Relaxed structures from a DFT study of AlH(hfac) adsorbed on Rh(111)

They can include metastable forms and reference structures, such as a clean host or a free molecule. Learned potentials proposed many of the starting structures, and made any amorphous part.

A slab (AlC5F6H2O2Rh100), relaxed in rev-vdW-DF2 with the first 50 atoms held:
116
Lattice="13.4753 0 0 -6.7377 11.67 0 0 0 27.5" pbc="T T F"
Rh 0 1.556 6
Rh 2.695 1.556 6
Rh 5.39 1.556 6
Rh 8.085 1.556 6
Rh 10.78 1.556 6
Rh -1.347 3.89 6
Rh 1.348 3.89 6
Rh 4.043 3.89 6
Rh 6.738 3.89 6
Rh 9.433 3.89 6
Rh -2.695 6.224 6
Rh 0 6.224 6
Rh 2.695 6.224 6
Rh 5.39 6.224 6
Rh 8.085 6.224 6
Rh -4.043 8.558 6
Rh -1.347 8.558 6
Rh 1.348 8.558 6
Rh 4.043 8.558 6
Rh 6.738 8.558 6
Rh -5.39 10.892 6
Rh -2.695 10.892 6
Rh 0 10.892 6
Rh 2.695 10.892 6
Rh 5.39 10.892 6
Rh 1.348 0.778 8.2
Rh 4.043 0.778 8.2
Rh 6.738 0.778 8.2
Rh 9.433 0.778 8.2
Rh 12.128 0.778 8.2
Rh 0 3.112 8.2
Rh 2.695 3.112 8.2
Rh 5.39 3.112 8.2
Rh 8.085 3.112 8.2
Rh 10.78 3.112 8.2
Rh -1.347 5.446 8.2
Rh 1.348 5.446 8.2
Rh 4.043 5.446 8.2
Rh 6.738 5.446 8.2
Rh 9.433 5.446 8.2
Rh -2.695 7.78 8.2
Rh 0 7.78 8.2
Rh 2.695 7.78 8.2
Rh 5.39 7.78 8.2
Rh 8.085 7.78 8.2
Rh -4.043 10.114 8.2
Rh -1.347 10.114 8.2
Rh 1.348 10.114 8.2
Rh 4.043 10.114 8.2
Rh 6.738 10.114 8.2
Rh -5.383 9.344 10.33
Rh 2.696 9.344 10.337
Rh 2.691 0.001 10.353
Rh 5.396 0.007 10.354
Rh 8.096 0.003 10.365
Rh 1.341 2.328 10.361
Rh 4.045 2.342 10.359
Rh 9.434 2.336 10.368
Rh 12.125 2.33 10.363
Rh 6.742 2.352 10.365
Rh -0.003 4.667 10.356
Rh 2.697 4.67 10.355
Rh 5.393 4.684 10.382
Rh 8.082 4.684 10.376
Rh 10.774 4.67 10.359
Rh -1.354 7.002 10.359
Rh 1.353 7.003 10.359
Rh 4.064 6.989 10.385
Rh 6.729 6.988 10.364
Rh 9.416 6.996 10.377
Rh -2.694 9.335 10.351
Rh 0.002 9.339 10.353
Rh 5.394 9.321 10.38
Rh 4.06 11.656 10.393
Rh 6.718 11.656 10.389
Rh 0.001 1.561 12.538
Rh 2.703 1.56 12.525
Rh 5.396 1.554 12.528
Rh 8.083 1.562 12.532
Rh 10.778 1.565 12.541
Rh -1.349 3.892 12.528
Rh 1.333 3.879 12.523
Rh 4.026 3.875 12.53
Rh 6.737 3.878 12.527
Rh 9.433 3.901 12.533
Rh -2.693 6.218 12.528
Rh -0.014 6.222 12.524
Rh 2.654 6.209 12.529
Rh 3.971 8.533 12.503
Rh -3.988 8.587 12.509
Rh -1.334 8.561 12.522
Rh 1.337 8.562 12.523
Rh 6.84 8.558 12.463
Rh -5.352 10.918 12.514
Rh -2.675 10.905 12.523
Rh 0.002 10.896 12.527
Rh 2.68 10.891 12.534
Rh 8.076 6.276 12.704
Rh 5.318 6.193 12.828
Rh 5.393 10.894 12.765
Al 5.46 9.051 14.448
H 5.471 10.916 14.448
C 7.466 6.954 14.646
O 7.163 8.333 14.605
C 6.293 6.062 14.759
H 6.52 5.029 15.042
C 4.961 6.527 15.039
F 4.242 4.256 15.406
F 2.708 5.824 15.448
O 4.636 7.792 15.392
F -3.835 7.485 15.51
C 4.005 5.555 15.731
C 8.537 6.732 15.714
F 8.917 5.433 15.778
F 8.05 7.067 16.942
F 4.151 5.656 17.072

A slab (AlC5F6H2O2Rh100), relaxed in rev-vdW-DF2 with the first 50 atoms held:
116
Lattice="13.4753 0 0 -6.7377 11.67 0 0 0 27.5" pbc="T T F"
Rh 0 1.556 6
Rh 2.695 1.556 6
Rh 5.39 1.556 6
Rh 8.085 1.556 6
Rh 10.78 1.556 6
Rh -1.347 3.89 6
Rh 1.348 3.89 6
Rh 4.043 3.89 6
Rh 6.738 3.89 6
Rh 9.433 3.89 6
Rh -2.695 6.224 6
Rh 0 6.224 6
Rh 2.695 6.224 6
Rh 5.39 6.224 6
Rh 8.085 6.224 6
Rh -4.043 8.558 6
Rh -1.347 8.558 6
Rh 1.348 8.558 6
Rh 4.043 8.558 6
Rh 6.738 8.558 6
Rh -5.39 10.892 6
Rh -2.695 10.892 6
Rh 0 10.892 6
Rh 2.695 10.892 6
Rh 5.39 10.892 6
Rh 1.348 0.778 8.2
Rh 4.043 0.778 8.2
Rh 6.738 0.778 8.2
Rh 9.433 0.778 8.2
Rh 12.128 0.778 8.2
Rh 0 3.112 8.2
Rh 2.695 3.112 8.2
Rh 5.39 3.112 8.2
Rh 8.085 3.112 8.2
Rh 10.78 3.112 8.2
Rh -1.347 5.446 8.2
Rh 1.348 5.446 8.2
Rh 4.043 5.446 8.2
Rh 6.738 5.446 8.2
Rh 9.433 5.446 8.2
Rh -2.695 7.78 8.2
Rh 0 7.78 8.2
Rh 2.695 7.78 8.2
Rh 5.39 7.78 8.2
Rh 8.085 7.78 8.2
Rh -4.043 10.114 8.2
Rh -1.347 10.114 8.2
Rh 1.348 10.114 8.2
Rh 4.043 10.114 8.2
Rh 6.738 10.114 8.2
Rh 9.423 2.345 10.333
Rh 2.689 0.002 10.362
Rh 5.393 0.002 10.357
Rh 8.096 0.001 10.366
Rh 1.318 2.323 10.399
Rh 4.036 2.335 10.355
Rh 6.736 2.336 10.358
Rh 12.125 2.333 10.371
Rh -2.685 4.66 10.381
Rh -0.009 4.66 10.378
Rh 2.684 4.663 10.362
Rh 5.389 4.671 10.358
Rh 8.09 4.669 10.364
Rh -4.037 6.998 10.36
Rh -1.346 6.999 10.361
Rh 1.346 7 10.363
Rh 4.045 7.007 10.361
Rh 6.737 7.008 10.361
Rh -5.392 9.337 10.357
Rh -2.693 9.337 10.356
Rh 0.003 9.336 10.359
Rh 2.7 9.341 10.365
Rh 5.39 9.347 10.376
Rh 4.061 11.65 10.35
Rh 6.727 11.664 10.372
Rh 10.709 1.534 12.451
Rh 2.719 1.565 12.527
Rh 5.39 1.557 12.527
Rh 8.071 1.563 12.528
Rh 1.379 3.908 12.533
Rh 4.053 3.895 12.528
Rh 6.737 3.894 12.529
Rh 9.417 3.891 12.537
Rh -2.702 6.244 12.531
Rh 0.019 6.25 12.535
Rh 2.708 6.236 12.532
Rh 5.394 6.224 12.528
Rh 8.084 6.228 12.53
Rh 6.738 8.548 12.526
Rh -4.034 8.554 12.52
Rh -1.341 8.567 12.529
Rh 1.351 8.564 12.53
Rh 4.043 8.562 12.533
Rh -5.362 10.878 12.516
Rh -2.68 10.893 12.523
Rh 0.002 10.892 12.528
Rh 0.027 1.533 12.589
Rh 2.704 10.893 12.555
Rh -1.328 3.953 12.696
Rh 5.411 10.91 12.723
H -1.162 4.197 14.328
Al 11.658 2.449 14.506
O -0.556 1.147 14.738
C 5.651 11.506 14.761
F -5.551 10.772 15.137
C 4.282 11.356 15.31
H 3.927 10.335 15.444
F 6.319 9.328 15.532
C 6.635 10.644 15.571
C 10.257 0.702 15.822
F 7.917 1.087 15.811
O 10.546 2.004 15.814
F 1.852 10.772 16.435
C 8.906 0.416 16.46
F 6.641 11.018 16.871
F 8.888 0.825 17.748

A slab (AlC5F6H2O2Rh100), relaxed in rev-vdW-DF2 with the first 50 atoms held:
116
Lattice="13.4753 0 0 -6.7377 11.67 0 0 0 27.5" pbc="T T F"
Rh 0 1.556 6
Rh 2.695 1.556 6
Rh 5.39 1.556 6
Rh 8.085 1.556 6
Rh 10.78 1.556 6
Rh -1.347 3.89 6
Rh 1.348 3.89 6
Rh 4.043 3.89 6
Rh 6.738 3.89 6
Rh 9.433 3.89 6
Rh -2.695 6.224 6
Rh 0 6.224 6
Rh 2.695 6.224 6
Rh 5.39 6.224 6
Rh 8.085 6.224 6
Rh -4.043 8.558 6
Rh -1.347 8.558 6
Rh 1.348 8.558 6
Rh 4.043 8.558 6
Rh 6.738 8.558 6
Rh -5.39 10.892 6
Rh -2.695 10.892 6
Rh 0 10.892 6
Rh 2.695 10.892 6
Rh 5.39 10.892 6
Rh 1.348 0.778 8.2
Rh 4.043 0.778 8.2
Rh 6.738 0.778 8.2
Rh 9.433 0.778 8.2
Rh 12.128 0.778 8.2
Rh 0 3.112 8.2
Rh 2.695 3.112 8.2
Rh 5.39 3.112 8.2
Rh 8.085 3.112 8.2
Rh 10.78 3.112 8.2
Rh -1.347 5.446 8.2
Rh 1.348 5.446 8.2
Rh 4.043 5.446 8.2
Rh 6.738 5.446 8.2
Rh 9.433 5.446 8.2
Rh -2.695 7.78 8.2
Rh 0 7.78 8.2
Rh 2.695 7.78 8.2
Rh 5.39 7.78 8.2
Rh 8.085 7.78 8.2
Rh -4.043 10.114 8.2
Rh -1.347 10.114 8.2
Rh 1.348 10.114 8.2
Rh 4.043 10.114 8.2
Rh 6.738 10.114 8.2
Rh 5.375 0.003 10.334
Rh 1.345 2.333 10.358
Rh 4.04 2.334 10.358
Rh 6.743 2.324 10.365
Rh 9.431 2.327 10.365
Rh 12.125 2.329 10.361
Rh -2.694 4.67 10.363
Rh -0.001 4.68 10.362
Rh 2.691 4.673 10.355
Rh 5.39 4.664 10.357
Rh 8.086 4.665 10.359
Rh -4.039 7.002 10.361
Rh -1.345 7.014 10.377
Rh 1.343 7.032 10.399
Rh 4.039 7.006 10.361
Rh 6.738 7 10.356
Rh -5.384 9.334 10.36
Rh -2.683 9.332 10.381
Rh 0 9.339 10.371
Rh 2.695 9.348 10.372
Rh 5.388 9.337 10.357
Rh -4.041 11.665 10.364
Rh 1.374 11.664 10.351
Rh 4.033 11.664 10.376
Rh 6.732 11.667 10.361
Rh 0.002 1.552 12.528
Rh 2.692 1.555 12.529
Rh 5.378 1.564 12.528
Rh 10.777 1.553 12.533
Rh -1.351 3.872 12.532
Rh 1.349 3.878 12.527
Rh 4.042 3.889 12.527
Rh 6.739 3.887 12.528
Rh 9.429 3.884 12.53
Rh -2.708 6.194 12.535
Rh 0 6.188 12.533
Rh 2.699 6.199 12.526
Rh 5.397 6.209 12.522
Rh 8.081 6.214 12.529
Rh 4.07 8.54 12.515
Rh -4.063 8.554 12.531
Rh 6.746 8.553 12.52
Rh -5.394 10.89 12.53
Rh -2.704 10.905 12.537
Rh 5.399 10.896 12.525
Rh -0.017 10.964 12.452
Rh 8.09 1.548 12.554
Rh 1.382 8.545 12.588
Rh -1.392 8.51 12.696
Rh 2.69 10.863 12.726
H -1.518 8.241 14.327
Al -0.328 9.681 14.507
O 1.429 9.234 14.736
C 2.304 10.345 14.762
F 4.071 8.734 15.126
C 1.755 11.603 15.317
H 9.202 0.749 15.455
F 4.526 10.843 15.533
C 3.541 9.915 15.567
C 7.232 0.09 15.829
F 5.74 1.933 15.816
O -0.494 10.864 15.817
C 6.809 1.403 16.469
F 7.795 2.329 16.452
F 3.222 9.715 16.866
F 6.438 1.214 17.754

A slab (AlC5F6H2O2Rh100), relaxed in rev-vdW-DF2 with the first 50 atoms held:
116
Lattice="13.4753 0 0 -6.7377 11.67 0 0 0 27.5" pbc="T T F"
Rh 0 1.556 6
Rh 2.695 1.556 6
Rh 5.39 1.556 6
Rh 8.085 1.556 6
Rh 10.78 1.556 6
Rh -1.347 3.89 6
Rh 1.348 3.89 6
Rh 4.043 3.89 6
Rh 6.738 3.89 6
Rh 9.433 3.89 6
Rh -2.695 6.224 6
Rh 0 6.224 6
Rh 2.695 6.224 6
Rh 5.39 6.224 6
Rh 8.085 6.224 6
Rh -4.043 8.558 6
Rh -1.347 8.558 6
Rh 1.348 8.558 6
Rh 4.043 8.558 6
Rh 6.738 8.558 6
Rh -5.39 10.892 6
Rh -2.695 10.892 6
Rh 0 10.892 6
Rh 2.695 10.892 6
Rh 5.39 10.892 6
Rh 1.348 0.778 8.2
Rh 4.043 0.778 8.2
Rh 6.738 0.778 8.2
Rh 9.433 0.778 8.2
Rh 12.128 0.778 8.2
Rh 0 3.112 8.2
Rh 2.695 3.112 8.2
Rh 5.39 3.112 8.2
Rh 8.085 3.112 8.2
Rh 10.78 3.112 8.2
Rh -1.347 5.446 8.2
Rh 1.348 5.446 8.2
Rh 4.043 5.446 8.2
Rh 6.738 5.446 8.2
Rh 9.433 5.446 8.2
Rh -2.695 7.78 8.2
Rh 0 7.78 8.2
Rh 2.695 7.78 8.2
Rh 5.39 7.78 8.2
Rh 8.085 7.78 8.2
Rh -4.043 10.114 8.2
Rh -1.347 10.114 8.2
Rh 1.348 10.114 8.2
Rh 4.043 10.114 8.2
Rh 6.738 10.114 8.2
Rh 0 0 10.359
Rh 2.696 0 10.361
Rh 5.392 0.002 10.361
Rh 8.087 0.008 10.364
Rh 10.78 0.006 10.364
Rh 1.348 2.334 10.359
Rh 4.046 2.336 10.361
Rh 6.744 2.335 10.357
Rh 9.429 2.344 10.378
Rh 12.125 2.336 10.361
Rh -0.005 4.665 10.364
Rh 2.697 4.668 10.362
Rh 5.392 4.673 10.356
Rh 8.089 4.666 10.384
Rh 10.77 4.667 10.378
Rh -4.039 6.996 10.355
Rh -1.353 6.996 10.364
Rh 1.347 7.001 10.36
Rh 4.046 7 10.366
Rh 6.734 6.998 10.355
Rh -2.695 9.334 10.36
Rh 0 9.336 10.36
Rh 2.696 9.337 10.36
Rh 5.391 9.335 10.362
Rh 8.085 9.333 10.36
Rh 8.079 1.535 12.534
Rh 10.794 1.532 12.531
Rh 0.01 1.551 12.529
Rh 2.698 1.553 12.529
Rh 5.391 1.551 12.534
Rh -1.32 3.891 12.531
Rh 1.357 3.888 12.531
Rh 4.045 3.89 12.534
Rh 6.699 3.871 12.548
Rh -2.679 6.241 12.533
Rh 0.01 6.226 12.532
Rh 2.696 6.224 12.533
Rh 5.387 6.226 12.539
Rh 8.083 6.272 12.542
Rh -4.037 8.562 12.533
Rh -1.341 8.562 12.531
Rh 1.351 8.556 12.53
Rh 4.044 8.558 12.533
Rh 6.739 8.558 12.533
Rh -5.385 10.892 12.529
Rh -2.692 10.891 12.53
Rh 0.001 10.886 12.531
Rh 2.699 10.883 12.532
Rh 5.397 10.886 12.531
Rh 9.486 3.86 12.681
H 9.782 3.695 14.276
Al 8.108 4.667 14.494
O 8.493 6.021 15.686
O 7.158 3.718 15.753
F 7.761 8.688 16.243
F 4.553 2.969 16.432
C 6.505 4.27 16.716
C 7.712 6.362 16.651
C 6.685 5.575 17.176
C 7.991 7.764 17.203
C 5.463 3.345 17.355
F -4.197 7.872 17.589
F 6.058 2.233 17.836
H 6.071 5.955 17.988
F 7.206 8.054 18.262
F 4.809 3.946 18.371
